Relaxed structures: amorphous Al0.5Y0.5O1.29N0.14 on 4H-SiC

The learned potential PET-MAD made the insulator by melting and quenching. DFT then relaxed each cell, the stacks only partly.

A periodic stack with two interfaces, and hydrogen caps where the channel is cut (Al22C120H24N8O66Si120Y22), relaxed in r2SCAN:
382
Lattice="9.2284 5.328 0 -9.2284 5.328 0 0 0 45.4422" pbc="T T T"
Si -3.074 5.337 0.017
Si 3.09 5.331 0.007
Si -4.598 8 0.032
Si -1.505 7.992 0.032
Si 1.575 8.008 0.001
Si 1.512 2.659 0.092
Si -6.179 5.339 0.087
C -3.054 1.812 0.583
C -0.013 1.769 0.619
C -1.521 4.465 0.591
C 1.537 4.458 0.622
C 4.623 4.455 0.629
C 7.685 4.451 0.572
C -3.055 7.12 0.634
C 0.023 7.115 0.64
C 3.09 7.101 0.62
C 1.507 9.782 0.591
C 3.077 1.798 0.673
C -4.619 4.458 0.652
Si -3.069 1.782 2.49
Si -0.006 1.766 2.503
Si 3.078 1.78 2.54
Si -4.614 4.439 2.522
Si -1.534 4.442 2.503
Si 1.536 4.447 2.52
Si 4.617 4.442 2.518
Si 7.693 4.445 2.487
Si -3.073 7.109 2.521
Si 0.004 7.104 2.522
Si 3.079 7.101 2.509
Si 1.525 9.772 2.495
C -1.538 0.888 3.142
C 1.538 0.888 3.142
C -6.152 3.552 3.142
C -3.076 3.552 3.142
C 0 3.552 3.142
C 3.076 3.552 3.142
C 6.152 3.552 3.142
C -4.614 6.216 3.142
C -1.538 6.216 3.142
C 1.538 6.216 3.142
C 4.614 6.216 3.142
C 0 8.88 3.142
Si -1.538 0.888 5.036
Si 1.538 0.888 5.036
Si -6.152 3.552 5.036
Si -3.076 3.552 5.036
Si 0 3.552 5.036
Si 3.076 3.552 5.036
Si 6.152 3.552 5.036
Si -4.614 6.216 5.036
Si -1.538 6.216 5.036
Si 1.538 6.216 5.036
Si 4.614 6.216 5.036
Si 0 8.88 5.036
C -3.076 1.776 5.666
C 0 1.776 5.666
C 3.076 1.776 5.666
C -7.69 4.44 5.666
C -4.614 4.44 5.666
C -1.538 4.44 5.666
C 1.538 4.44 5.666
C 4.614 4.44 5.666
C 7.69 4.44 5.666
C -3.076 7.104 5.666
C 0 7.104 5.666
C 3.076 7.104 5.666
Si -3.076 1.776 7.554
Si 0 1.776 7.554
Si 3.076 1.776 7.554
Si -7.69 4.44 7.554
Si -4.614 4.44 7.554
Si -1.538 4.44 7.554
Si 1.538 4.44 7.554
Si 4.614 4.44 7.554
Si 7.69 4.44 7.554
Si -3.076 7.104 7.554
Si 0 7.104 7.554
Si 3.076 7.104 7.554
C 0 0 8.178
C -4.614 2.664 8.178
C -1.538 2.664 8.178
C 1.538 2.664 8.178
C 4.614 2.664 8.178
C -6.152 5.328 8.178
C -3.076 5.328 8.178
C 0 5.328 8.178
C 3.076 5.328 8.178
C 6.152 5.328 8.178
C -1.538 7.992 8.178
C 1.538 7.992 8.178
Si 0 0 10.071
Si -4.614 2.664 10.071
Si -1.538 2.664 10.071
Si 1.538 2.664 10.071
Si 4.614 2.664 10.071
Si -6.152 5.328 10.071
Si -3.076 5.328 10.071
Si 0 5.328 10.071
Si 3.076 5.328 10.071
Si 6.152 5.328 10.071
Si -1.538 7.992 10.071
Si 1.538 7.992 10.071
C -3.076 1.776 10.702
C 0 1.776 10.702
C 3.076 1.776 10.702
C -7.69 4.44 10.702
C -4.614 4.44 10.702
C -1.538 4.44 10.702
C 1.538 4.44 10.702
C 4.614 4.44 10.702
C 7.69 4.44 10.702
C -3.076 7.104 10.702
C 0 7.104 10.702
C 3.076 7.104 10.702
H -3.076 1.776 11.772
H 0 1.776 11.772
H 3.076 1.776 11.772
H -7.69 4.44 11.772
H -4.614 4.44 11.772
H -1.538 4.44 11.772
H 1.538 4.44 11.772
H 4.614 4.44 11.772
H 7.69 4.44 11.772
H -3.076 7.104 11.772
H 0 7.104 11.772
H 3.076 7.104 11.772
H -3.076 1.776 15.632
H 0 1.776 15.632
H 3.076 1.776 15.632
H -7.69 4.44 15.632
H -4.614 4.44 15.632
H -1.538 4.44 15.632
H 1.538 4.44 15.632
H 4.614 4.44 15.632
H 7.69 4.44 15.632
H -3.076 7.104 15.632
H 0 7.104 15.632
H 3.076 7.104 15.632
C -3.076 1.776 16.702
C 0 1.776 16.702
C 3.076 1.776 16.702
C -7.69 4.44 16.702
C -4.614 4.44 16.702
C -1.538 4.44 16.702
C 1.538 4.44 16.702
C 4.614 4.44 16.702
C 7.69 4.44 16.702
C -3.076 7.104 16.702
C 0 7.104 16.702
C 3.076 7.104 16.702
Si 0 0 17.333
Si -4.614 2.664 17.333
Si -1.538 2.664 17.333
Si 1.538 2.664 17.333
Si 4.614 2.664 17.333
Si -6.152 5.328 17.333
Si -3.076 5.328 17.333
Si 0 5.328 17.333
Si 3.076 5.328 17.333
Si 6.152 5.328 17.333
Si -1.538 7.992 17.333
Si 1.538 7.992 17.333
C 0 0 19.227
C -4.614 2.664 19.227
C -1.538 2.664 19.227
C 1.538 2.664 19.227
C 4.614 2.664 19.227
C -6.152 5.328 19.227
C -3.076 5.328 19.227
C 0 5.328 19.227
C 3.076 5.328 19.227
C 6.152 5.328 19.227
C -1.538 7.992 19.227
C 1.538 7.992 19.227
Si -3.076 1.776 19.85
Si 0 1.776 19.85
Si 3.076 1.776 19.85
Si -7.69 4.44 19.85
Si -4.614 4.44 19.85
Si -1.538 4.44 19.85
Si 1.538 4.44 19.85
Si 4.614 4.44 19.85
Si 7.69 4.44 19.85
Si -3.076 7.104 19.85
Si 0 7.104 19.85
Si 3.076 7.104 19.85
C -3.076 1.776 21.738
C 0 1.776 21.738
C 3.076 1.776 21.738
C -7.69 4.44 21.738
C -4.614 4.44 21.738
C -1.538 4.44 21.738
C 1.538 4.44 21.738
C 4.614 4.44 21.738
C 7.69 4.44 21.738
C -3.076 7.104 21.738
C 0 7.104 21.738
C 3.076 7.104 21.738
Si -1.538 0.888 22.368
Si 1.538 0.888 22.368
Si -6.152 3.552 22.368
Si -3.076 3.552 22.368
Si 0 3.552 22.368
Si 3.076 3.552 22.368
Si 6.152 3.552 22.368
Si -4.614 6.216 22.368
Si -1.538 6.216 22.368
Si 1.538 6.216 22.368
Si 4.614 6.216 22.368
Si 0 8.88 22.368
C -1.538 0.888 24.262
C 1.538 0.888 24.262
C -6.152 3.552 24.262
C -3.076 3.552 24.262
C 0 3.552 24.262
C 3.076 3.552 24.262
C 6.152 3.552 24.262
C -4.614 6.216 24.262
C -1.538 6.216 24.262
C 1.538 6.216 24.262
C 4.614 6.216 24.262
C 0 8.88 24.262
Si 0.008 1.78 24.88
Si 3.072 1.776 24.921
Si -4.625 4.44 24.891
Si -1.532 4.44 24.884
Si 1.549 4.439 24.915
Si 4.612 4.429 24.897
Si -3.079 7.089 24.913
Si 0 7.1 24.895
Si 3.071 7.101 24.904
Si 6.15 7.102 24.859
Si -1.54 9.759 24.869
Si 1.537 9.766 24.896
C 6.152 7.086 26.726
C -1.55 9.739 26.743
C 0.014 1.775 26.763
C 3.062 1.77 26.828
C -4.656 4.42 26.788
C -1.526 4.418 26.758
C 1.577 4.439 26.81
C 4.626 4.402 26.792
C -3.087 7.045 26.834
C -0.009 7.088 26.767
C 3.069 7.095 26.826
C 1.524 9.757 26.795
Si -1.526 2.648 27.307
Si 6.153 5.301 27.333
Si 9.203 5.321 27.32
Si -3.093 5.225 27.392
Si 3.128 5.313 27.446
Si -1.546 7.961 27.39
Si 1.494 7.975 27.423
Si 4.63 7.969 27.359
Si 1.532 2.685 27.481
Si -6.187 5.335 27.462
Si 0.027 5.309 27.46
Si -4.619 7.95 27.481
O -1.612 2.527 28.972
O -4.463 2.618 29.04
O -3.092 4.877 29.028
O 6.203 5.4 28.991
O 9.025 5.382 28.972
O -1.543 7.976 29.037
O 1.472 2.73 29.117
O -6.284 5.305 29.121
N 0.067 5.325 29.126
O 3.349 5.386 29.111
O -4.622 7.914 29.089
O 1.434 8.044 29.079
Al 7.57 6.272 29.837
Al -2.945 3.265 30.002
Y -1.663 6.081 30.226
Al 4.791 5.874 30.292
Y 3.091 8.749 30.332
Y 1.613 5.117 30.528
Y -0.185 8.974 30.455
Y 1.64 1.202 30.651
Al 4.68 2.775 30.804
O 6.198 6.965 30.895
O -0.606 0.741 31.237
O -2.003 4.077 31.333
O 5.211 4.401 31.25
O 3.341 6.618 31.378
O 3.019 2.861 31.543
O -3.506 6.835 31.497
O 1.567 9.71 31.542
O 0.024 6.615 31.645
O -4.724 3.556 31.986
O -1.19 8.826 32.431
Y -1.021 2.422 32.75
Y -3.406 5.015 32.782
O 1.16 1.502 32.948
Al 3.933 7.438 32.933
Al -0.608 7.291 33.138
Y 6.287 4.607 33.175
O 0.501 4.007 33.554
O 4.987 6.208 33.605
Y 0.431 10.197 33.56
Y 2.406 3.002 33.678
O 7.767 5.992 34.025
O -1.788 6.32 34.099
O -4.61 6.284 34.21
O -2.334 3.499 34.32
O 0.354 8.062 34.341
N 3.473 8.134 34.602
Al -3.175 6.953 35.009
O -3.272 8.674 35.094
Y -0.582 4.473 35.398
Y 5.656 7.255 35.397
O -7.669 5.165 35.504
O 3.382 3.995 35.608
Y -5.468 4.815 35.558
Y 1.678 7.74 35.893
O 1.062 5.699 36.179
Al 4.959 4.088 36.385
N 0.848 2.888 36.589
O -3.324 6.134 36.581
Al 1.488 1.165 36.685
Al 2.04 4.323 36.72
O -4.17 3.502 36.794
O 5.762 5.55 36.88
O -6.029 6.479 37.128
Al -3.203 4.599 37.652
O -1.482 4.275 37.755
Al -4.486 6.81 37.844
O 5.035 3.208 38.003
O 0.557 0.534 38.072
O 1.59 8.39 38.081
O 2.772 4.989 38.174
Y -0.226 2.446 38.736
O -0.62 6.678 38.907
Y 6.504 5.122 38.956
N -4.096 5.454 39.014
Al 0.889 9.73 38.969
O -2.288 1.901 39.087
Al -0.986 5.048 39.295
Y 1.666 6.509 39.335
O -0.788 9.399 39.599
O 0.573 4.312 39.729
Y 3.437 3.925 39.954
Al -5.401 4.616 40.233
Al -0.957 7.76 40.212
O -7.185 4.746 40.257
Al -2.906 2.837 40.507
O -4.689 3.006 40.525
N -1.983 4.464 40.722
Al -3.28 5.849 40.697
O 5.348 4.559 40.756
O 2.877 5.777 40.883
O -2.499 7.424 40.908
O -0.125 1.856 41.356
O 0.26 7.238 41.355
N -4.938 5.874 41.473
O 2.382 3.042 41.608
O 6.508 6.893 41.704
Y 0.05 3.92 42.056
Y -7.572 6.043 42.181
Y 4.378 6.63 42.273
Y -2.944 8.901 42.542
Al -1.304 1.301 42.727
Al 0.153 7.196 43.095
Al 3.012 3.456 43.184
Al -4.644 6.059 43.195
N -0.12 0.133 43.538
O -1.329 2.78 43.743
O 0.068 5.5 43.741
N -4.655 7.928 43.702
O 3.14 5.134 43.771
O -3.177 5.419 43.843
O 6.099 5.378 43.766
O -1.363 7.903 43.787
O 1.526 7.929 43.817
O 4.524 8.031 43.818
O 1.557 2.726 43.877
O -6.167 5.466 43.888
Si -0.03 0.017 45.255
Si -4.617 2.697 45.413
Si -1.502 2.704 45.395
Si 0.015 5.357 45.433
Si 6.146 5.363 45.427

A periodic stack with two interfaces, and hydrogen caps where the channel is cut (Al22C120H24N8O66Si120Y22), relaxed in r2SCAN:
382
Lattice="9.2284 5.328 0 -9.2284 5.328 0 0 0 46.0554" pbc="T T T"
Si -0.047 0.033 0.005
Si -1.558 2.659 -0.002
Si 4.605 2.699 -0.001
Si -6.201 5.336 0.011
Si -3.111 5.363 0.048
Si 0.005 5.389 0.015
Si 6.109 5.343 0.094
C 3.054 7.116 0.474
C -3.098 1.8 0.648
C -0.033 1.793 0.647
C 3.047 1.804 0.565
C 7.656 4.438 0.6
C -7.73 4.475 0.626
C -1.548 4.46 0.565
C 1.51 4.455 0.641
C -3.099 7.126 0.641
C -0.006 7.141 0.627
C -4.642 4.451 0.651
C 4.577 4.456 0.662
Si -3.081 1.782 2.531
Si -0.003 1.778 2.521
Si 3.069 1.78 2.493
Si -4.621 4.438 2.527
Si -1.536 4.443 2.499
Si 1.536 4.443 2.52
Si 4.604 4.441 2.533
Si -3.079 7.109 2.521
Si 0.003 7.114 2.502
Si 3.07 7.105 2.462
Si -1.54 9.761 2.509
Si 1.529 9.771 2.502
C -1.538 0.888 3.142
C 1.538 0.888 3.142
C -6.152 3.552 3.142
C -3.076 3.552 3.142
C 0 3.552 3.142
C 3.076 3.552 3.142
C 6.152 3.552 3.142
C -4.614 6.216 3.142
C -1.538 6.216 3.142
C 1.538 6.216 3.142
C 4.614 6.216 3.142
C 0 8.88 3.142
Si -1.538 0.888 5.036
Si 1.538 0.888 5.036
Si -6.152 3.552 5.036
Si -3.076 3.552 5.036
Si 0 3.552 5.036
Si 3.076 3.552 5.036
Si 6.152 3.552 5.036
Si -4.614 6.216 5.036
Si -1.538 6.216 5.036
Si 1.538 6.216 5.036
Si 4.614 6.216 5.036
Si 0 8.88 5.036
C -3.076 1.776 5.666
C 0 1.776 5.666
C 3.076 1.776 5.666
C -7.69 4.44 5.666
C -4.614 4.44 5.666
C -1.538 4.44 5.666
C 1.538 4.44 5.666
C 4.614 4.44 5.666
C 7.69 4.44 5.666
C -3.076 7.104 5.666
C 0 7.104 5.666
C 3.076 7.104 5.666
Si -3.076 1.776 7.554
Si 0 1.776 7.554
Si 3.076 1.776 7.554
Si -7.69 4.44 7.554
Si -4.614 4.44 7.554
Si -1.538 4.44 7.554
Si 1.538 4.44 7.554
Si 4.614 4.44 7.554
Si 7.69 4.44 7.554
Si -3.076 7.104 7.554
Si 0 7.104 7.554
Si 3.076 7.104 7.554
C 0 0 8.178
C -4.614 2.664 8.178
C -1.538 2.664 8.178
C 1.538 2.664 8.178
C 4.614 2.664 8.178
C -6.152 5.328 8.178
C -3.076 5.328 8.178
C 0 5.328 8.178
C 3.076 5.328 8.178
C 6.152 5.328 8.178
C -1.538 7.992 8.178
C 1.538 7.992 8.178
Si 0 0 10.071
Si -4.614 2.664 10.071
Si -1.538 2.664 10.071
Si 1.538 2.664 10.071
Si 4.614 2.664 10.071
Si -6.152 5.328 10.071
Si -3.076 5.328 10.071
Si 0 5.328 10.071
Si 3.076 5.328 10.071
Si 6.152 5.328 10.071
Si -1.538 7.992 10.071
Si 1.538 7.992 10.071
C -3.076 1.776 10.702
C 0 1.776 10.702
C 3.076 1.776 10.702
C -7.69 4.44 10.702
C -4.614 4.44 10.702
C -1.538 4.44 10.702
C 1.538 4.44 10.702
C 4.614 4.44 10.702
C 7.69 4.44 10.702
C -3.076 7.104 10.702
C 0 7.104 10.702
C 3.076 7.104 10.702
H -3.076 1.776 11.772
H 0 1.776 11.772
H 3.076 1.776 11.772
H -7.69 4.44 11.772
H -4.614 4.44 11.772
H -1.538 4.44 11.772
H 1.538 4.44 11.772
H 4.614 4.44 11.772
H 7.69 4.44 11.772
H -3.076 7.104 11.772
H 0 7.104 11.772
H 3.076 7.104 11.772
H -3.076 1.776 15.632
H 0 1.776 15.632
H 3.076 1.776 15.632
H -7.69 4.44 15.632
H -4.614 4.44 15.632
H -1.538 4.44 15.632
H 1.538 4.44 15.632
H 4.614 4.44 15.632
H 7.69 4.44 15.632
H -3.076 7.104 15.632
H 0 7.104 15.632
H 3.076 7.104 15.632
C -3.076 1.776 16.702
C 0 1.776 16.702
C 3.076 1.776 16.702
C -7.69 4.44 16.702
C -4.614 4.44 16.702
C -1.538 4.44 16.702
C 1.538 4.44 16.702
C 4.614 4.44 16.702
C 7.69 4.44 16.702
C -3.076 7.104 16.702
C 0 7.104 16.702
C 3.076 7.104 16.702
Si 0 0 17.333
Si -4.614 2.664 17.333
Si -1.538 2.664 17.333
Si 1.538 2.664 17.333
Si 4.614 2.664 17.333
Si -6.152 5.328 17.333
Si -3.076 5.328 17.333
Si 0 5.328 17.333
Si 3.076 5.328 17.333
Si 6.152 5.328 17.333
Si -1.538 7.992 17.333
Si 1.538 7.992 17.333
C 0 0 19.227
C -4.614 2.664 19.227
C -1.538 2.664 19.227
C 1.538 2.664 19.227
C 4.614 2.664 19.227
C -6.152 5.328 19.227
C -3.076 5.328 19.227
C 0 5.328 19.227
C 3.076 5.328 19.227
C 6.152 5.328 19.227
C -1.538 7.992 19.227
C 1.538 7.992 19.227
Si -3.076 1.776 19.85
Si 0 1.776 19.85
Si 3.076 1.776 19.85
Si -7.69 4.44 19.85
Si -4.614 4.44 19.85
Si -1.538 4.44 19.85
Si 1.538 4.44 19.85
Si 4.614 4.44 19.85
Si 7.69 4.44 19.85
Si -3.076 7.104 19.85
Si 0 7.104 19.85
Si 3.076 7.104 19.85
C -3.076 1.776 21.738
C 0 1.776 21.738
C 3.076 1.776 21.738
C -7.69 4.44 21.738
C -4.614 4.44 21.738
C -1.538 4.44 21.738
C 1.538 4.44 21.738
C 4.614 4.44 21.738
C 7.69 4.44 21.738
C -3.076 7.104 21.738
C 0 7.104 21.738
C 3.076 7.104 21.738
Si -1.538 0.888 22.369
Si 1.538 0.888 22.369
Si -6.152 3.552 22.369
Si -3.076 3.552 22.369
Si 0 3.552 22.369
Si 3.076 3.552 22.369
Si 6.152 3.552 22.369
Si -4.614 6.216 22.369
Si -1.538 6.216 22.369
Si 1.538 6.216 22.369
Si 4.614 6.216 22.369
Si 0 8.88 22.369
C -1.538 0.888 24.262
C 1.538 0.888 24.262
C -6.152 3.552 24.262
C -3.076 3.552 24.262
C 0 3.552 24.262
C 3.076 3.552 24.262
C 6.152 3.552 24.262
C -4.614 6.216 24.262
C -1.538 6.216 24.262
C 1.538 6.216 24.262
C 4.614 6.216 24.262
C 0 8.88 24.262
Si 0.007 1.771 24.883
Si 3.068 1.776 24.902
Si -7.686 4.438 24.906
Si -4.614 4.437 24.896
Si -1.531 4.434 24.866
Si 1.545 4.429 24.895
Si 4.62 4.434 24.893
Si -3.071 7.103 24.886
Si 0.013 7.109 24.891
Si 3.093 7.1 24.932
Si 6.148 7.093 24.905
Si -1.541 9.761 24.906
C 0.016 1.744 26.767
C -7.666 4.431 26.8
C -4.587 4.434 26.786
C -1.504 4.414 26.753
C 1.556 4.408 26.774
C 4.648 4.4 26.756
C -6.163 7.09 26.796
C -3.044 7.083 26.776
C 0.052 7.106 26.783
C 6.168 7.069 26.816
C -1.531 9.737 26.801
C 3.144 7.082 26.868
Si -1.512 2.624 27.315
Si -3.032 5.311 27.343
Si 0.039 5.324 27.332
Si -6.126 5.322 27.443
Si -4.61 7.954 27.37
Si -1.497 7.966 27.409
Si 1.615 7.998 27.439
Si 0.001 10.616 27.41
Si 1.526 2.632 27.472
Si -4.545 2.683 27.484
Si 3.128 5.246 27.464
Si 6.153 5.266 27.476
O -0.099 0.073 29.026
O -1.519 2.619 29.031
O -2.851 5.225 29.004
O 0.137 5.342 28.991
O -4.61 7.822 29.002
O -1.441 7.834 29.049
N 3.121 4.953 29.123
O 6.035 5.179 29.099
O -6.068 5.335 29.065
O 1.711 8.06 29.089
O -4.3 2.932 29.154
N 1.317 2.627 29.258
Al 1.518 4.434 29.737
Al -0.168 1.611 29.785
Al -2.78 3.659 29.801
Al 4.658 4.737 30.139
Y 0.251 7.149 30.343
Y -3.076 7.067 30.352
Y -6.139 6.998 30.585
Y -6.013 3.709 30.729
O 4.38 6.191 31.17
N 1.281 5.071 31.45
O -7.322 5.299 31.439
O -4.473 5.612 31.414
N 4.92 3.393 31.523
O -2.263 3.663 31.485
O -0.47 1.541 31.558
O 1.783 7.642 31.912
Al 2.784 6.127 31.979
O -1.574 7.501 32.034
Y 6.172 6.862 32.343
Al 0.886 0.791 32.529
Y -0.076 3.688 32.494
O -4.802 3.005 32.639
O 1.814 2.328 32.797
Al -2.882 8.609 32.798
O 6.976 4.896 33.213
Y -3.758 4.694 33.3
O 3.424 5.702 33.579
Y 3.528 3.538 33.668
Y 0.214 7.168 33.663
O -8.768 5.472 34.074
O -2.636 2.707 34.222
O 0.042 5.007 34.208
O -3.797 7.888 34.17
Al 8.124 4.765 34.62
Y 3.771 7.545 34.843
O -5.205 4.559 34.947
O 1.728 7.563 35.063
N -0.965 8.344 35.117
O 2.444 3.549 35.623
Al 0.791 4.207 35.614
O -0.061 2.652 35.669
Al -1.841 2.269 35.775
Y 1.622 1.077 35.869
O 7.527 5.82 35.881
Y -2.812 7.722 36.281
O -3.037 5.554 36.473
Al -4.731 5.094 36.553
O 3.991 6.443 36.729
Y 0.574 7.905 36.827
O 0.711 5.206 37.04
O -5.647 6.532 37.001
N -8.304 4.879 37.344
N -2.369 2.759 37.459
O 5.015 3.377 37.655
O -5.533 3.97 37.676
Y 3.202 4.64 37.658
Y -1.346 4.878 37.937
O -1.237 7.256 37.883
Y 8.229 5.875 38.089
Y 4.907 7.634 38.308
Al -5.03 7.351 38.508
Al -7.063 4.329 38.6
O 2.889 2.973 39.21
O 1.529 8.045 39.221
O -0.136 1.98 39.3
O -4.082 6.237 39.51
O 7.58 4.409 39.606
O 4.255 5.864 39.626
O -0.486 5.417 39.849
O -6.627 5.364 39.962
Y -0.597 7.812 39.984
O -4.851 3.264 40.384
Y 1.454 1.912 40.508
Al -4.941 5.031 40.468
Y 6.104 5.279 40.876
Y 3.057 6.965 41.044
Al -0.168 5.029 41.473
O 5.39 3.683 42.128
O 1.468 5.592 42.086
O 0.029 8.609 42.062
O -4.505 5.33 42.172
O -1.167 6.318 42.215
O 0.879 0.725 42.318
O -1.939 1.328 42.259
O 0.181 3.443 42.263
O 4.643 6.199 42.51
Y -3.163 7.067 42.894
Al -0.344 1.787 43.158
Al 0.759 9.81 43.194
Al -0.064 7.273 43.377
Al 1.331 4.423 43.523
Al 4.641 4.555 43.512
Al 6.059 6.975 43.492
Al -4.687 4.58 43.726
N 1.284 8.265 44.22
O -4.354 2.881 44.335
O 3.002 4.933 44.349
O -0.144 0.169 44.427
O -1.652 2.46 44.409
O 1.235 2.83 44.415
O 4.734 2.895 44.426
O -6.138 5.193 44.441
O 0.204 5.518 44.422
O -1.554 7.786 44.394
O -3.299 5.409 44.468
O 5.897 5.455 44.507
Si 1.485 8.076 45.891
Si -4.608 2.699 46.049
Si 1.473 2.687 46.043
Si 3.038 5.288 46.026
Si -1.555 7.975 46.033
